Relaxed structures from a DFT study of SiCl adsorbed on Si-terminated CoSi2(111) precovered with 16.1 Si per nm²

They can include metastable forms and reference structures, such as a clean host or a free molecule. Learned potentials proposed many of the starting structures, and made any amorphous part.

A slab (ClCo36Si91), relaxed in rev-vdW-DF2 with the first 54 atoms held:
128
Lattice="11.3475 0 0 -5.6737 9.8272 0 0 0 30" pbc="T T F"
Si 0 2.184 6
Si 3.783 2.184 6
Si 7.565 2.184 6
Si -1.891 5.46 6
Si 1.891 5.46 6
Si 5.674 5.46 6
Si -3.782 8.735 6
Si 0 8.735 6
Si 3.783 8.735 6
Co 1.891 1.092 6.772
Co 5.674 1.092 6.772
Co 9.456 1.092 6.772
Co 0 4.368 6.772
Co 3.783 4.368 6.772
Co 7.565 4.368 6.772
Co -1.891 7.643 6.772
Co 1.891 7.643 6.772
Co 5.674 7.643 6.772
Si 0 0 7.544
Si 3.783 0 7.544
Si 7.565 0 7.544
Si -1.891 3.276 7.544
Si 1.891 3.276 7.544
Si 5.674 3.276 7.544
Si -3.783 6.552 7.544
Si 0 6.552 7.544
Si 3.783 6.552 7.544
Si 1.891 1.092 9.088
Si 5.674 1.092 9.088
Si 9.456 1.092 9.088
Si 0 4.368 9.088
Si 3.783 4.368 9.088
Si 7.565 4.368 9.088
Si -1.891 7.643 9.088
Si 1.891 7.643 9.088
Si 5.674 7.643 9.088
Co 0 0 9.861
Co 3.783 0 9.861
Co 7.565 0 9.861
Co -1.891 3.276 9.861
Co 1.891 3.276 9.861
Co 5.674 3.276 9.861
Co -3.783 6.552 9.861
Co 0 6.552 9.861
Co 3.783 6.552 9.861
Si 0 2.184 10.633
Si 3.783 2.184 10.633
Si 7.565 2.184 10.633
Si -1.891 5.46 10.633
Si 1.891 5.46 10.633
Si 5.674 5.46 10.633
Si -3.782 8.735 10.633
Si 0 8.735 10.633
Si 3.783 8.735 10.633
Si -1.872 3.263 12.184
Si 1.904 3.258 12.179
Si 5.701 3.259 12.181
Si -3.744 6.55 12.182
Si 0.002 6.549 12.182
Si 3.804 6.548 12.179
Si -5.654 9.815 12.182
Si -1.871 9.794 12.182
Si 1.911 9.816 12.184
Co 3.802 2.146 12.922
Co 1.889 5.46 12.923
Co 5.715 5.46 12.922
Co 0.02 2.174 12.958
Co 7.582 2.173 12.957
Co -1.873 5.444 12.969
Co -3.768 8.726 12.966
Co 0.022 8.726 12.969
Co 3.8 8.721 12.957
Si 3.798 4.358 13.592
Si 1.902 1.076 13.726
Si 5.694 1.076 13.726
Si 9.471 1.083 13.709
Si 0.006 4.358 13.727
Si 7.588 4.356 13.725
Si -1.876 7.634 13.731
Si 1.902 7.642 13.727
Si 5.692 7.641 13.726
Si 3.791 2.127 15.195
Si -0.012 2.165 15.249
Si 7.593 2.167 15.248
Si 1.856 5.478 15.196
Si 5.726 5.479 15.195
Si 3.791 8.753 15.249
Si -1.883 5.45 15.27
Si -3.779 8.732 15.27
Si 0.012 8.731 15.27
Co 3.79 4.362 15.857
Co 1.901 1.095 16.113
Co 5.68 1.094 16.113
Co 9.463 1.087 16.07
Co 0.015 4.359 16.113
Co 7.565 4.359 16.113
Co -1.883 7.638 16.076
Co 1.905 7.633 16.113
Co 5.675 7.632 16.113
Si 1.921 3.282 16.58
Si 5.657 3.284 16.577
Si 3.79 6.521 16.58
Si -1.884 3.263 16.8
Si -3.773 6.548 16.815
Si 0.005 6.547 16.817
Si -5.672 9.825 16.8
Si -1.885 9.819 16.815
Si 1.904 9.825 16.8
Si 3.788 4.362 18.031
Si 5.651 1.065 18.449
Si 9.462 1.087 18.393
Si 0.002 4.397 18.45
Si 7.575 4.398 18.449
Si -1.887 7.639 18.398
Si 1.865 7.624 18.45
Si 1.927 1.067 18.451
Si 5.711 7.622 18.451
Si 2.007 3.332 19.328
Si 5.57 3.333 19.327
Si 3.789 6.42 19.328
Si 11.344 0 19.448
Si 7.582 0 19.453
Si 9.463 3.258 19.453
Si -3.74 6.566 19.489
Si -0.03 6.567 19.488
Si -1.884 9.78 19.489
Si 3.789 4.362 20.677
Cl 3.786 4.363 22.761

A slab (ClCo36Si91), relaxed in rev-vdW-DF2 with the first 54 atoms held:
128
Lattice="11.3475 0 0 -5.6737 9.8272 0 0 0 30" pbc="T T F"
Si 0 2.184 6
Si 3.783 2.184 6
Si 7.565 2.184 6
Si -1.891 5.46 6
Si 1.891 5.46 6
Si 5.674 5.46 6
Si -3.782 8.735 6
Si 0 8.735 6
Si 3.783 8.735 6
Co 1.891 1.092 6.772
Co 5.674 1.092 6.772
Co 9.456 1.092 6.772
Co 0 4.368 6.772
Co 3.783 4.368 6.772
Co 7.565 4.368 6.772
Co -1.891 7.643 6.772
Co 1.891 7.643 6.772
Co 5.674 7.643 6.772
Si 0 0 7.544
Si 3.783 0 7.544
Si 7.565 0 7.544
Si -1.891 3.276 7.544
Si 1.891 3.276 7.544
Si 5.674 3.276 7.544
Si -3.783 6.552 7.544
Si 0 6.552 7.544
Si 3.783 6.552 7.544
Si 1.891 1.092 9.088
Si 5.674 1.092 9.088
Si 9.456 1.092 9.088
Si 0 4.368 9.088
Si 3.783 4.368 9.088
Si 7.565 4.368 9.088
Si -1.891 7.643 9.088
Si 1.891 7.643 9.088
Si 5.674 7.643 9.088
Co 0 0 9.861
Co 3.783 0 9.861
Co 7.565 0 9.861
Co -1.891 3.276 9.861
Co 1.891 3.276 9.861
Co 5.674 3.276 9.861
Co -3.783 6.552 9.861
Co 0 6.552 9.861
Co 3.783 6.552 9.861
Si 0 2.184 10.633
Si 3.783 2.184 10.633
Si 7.565 2.184 10.633
Si -1.891 5.46 10.633
Si 1.891 5.46 10.633
Si 5.674 5.46 10.633
Si -3.782 8.735 10.633
Si 0 8.735 10.633
Si 3.783 8.735 10.633
Si -1.868 3.28 12.185
Si 1.903 3.268 12.178
Si 5.705 3.268 12.18
Si -3.748 6.531 12.187
Si 0.008 6.529 12.185
Si 3.803 6.536 12.182
Si -5.651 9.816 12.182
Si -1.87 9.802 12.18
Si 1.91 9.816 12.182
Co 0.013 2.183 12.948
Co 3.803 2.171 12.909
Co 7.593 2.183 12.948
Co 1.898 5.448 12.948
Co 5.706 5.448 12.946
Co -3.757 8.712 12.946
Co 0.014 8.71 12.948
Co 3.803 8.723 12.945
Co -1.874 5.449 13.01
Si 1.902 1.08 13.671
Si 5.695 1.079 13.668
Si 9.472 1.081 13.707
Si 3.798 4.363 13.671
Si 1.908 7.634 13.707
Si 5.69 7.633 13.706
Si 0.014 4.359 13.756
Si 7.581 4.358 13.756
Si -1.875 7.633 13.756
Si -0.014 2.18 15.236
Si 3.793 2.177 15.168
Si 7.6 2.181 15.236
Si 1.887 5.473 15.236
Si 5.7 5.472 15.235
Si -3.781 8.705 15.235
Si 0.019 8.705 15.236
Si 3.793 8.728 15.238
Si -1.882 5.454 15.319
Co 1.898 1.083 16.002
Co 5.686 1.084 15.998
Co 3.793 4.365 16.002
Co 9.465 1.087 16.066
Co 1.899 7.637 16.065
Co 5.686 7.635 16.065
Co 0.031 4.349 16.162
Co 7.552 4.347 16.165
Co -1.881 7.664 16.166
Si 3.791 0.035 16.633
Si 5.648 3.25 16.631
Si 1.934 3.25 16.629
Si 3.792 6.551 16.748
Si 1.903 9.82 16.747
Si 5.678 9.817 16.748
Si 9.466 3.254 16.831
Si 0.023 6.553 16.831
Si 7.561 6.553 16.831
Si 1.86 1.062 18.273
Si 5.714 1.067 18.268
Si 3.792 4.407 18.273
Si 9.461 1.084 18.387
Si 1.9 7.641 18.387
Si 5.676 7.641 18.387
Si -0.013 4.374 18.498
Si 7.596 4.378 18.501
Si -1.885 7.609 18.501
Si 1.982 3.221 19.344
Si 7.561 0.001 19.418
Si 3.788 0.082 19.352
Si 5.604 3.227 19.351
Si 3.79 6.542 19.418
Si -5.664 9.823 19.418
Si 9.465 3.234 19.492
Si 0.04 6.563 19.493
Si 7.539 6.565 19.494
Si 3.797 2.174 20.633
Cl 3.799 2.172 22.708
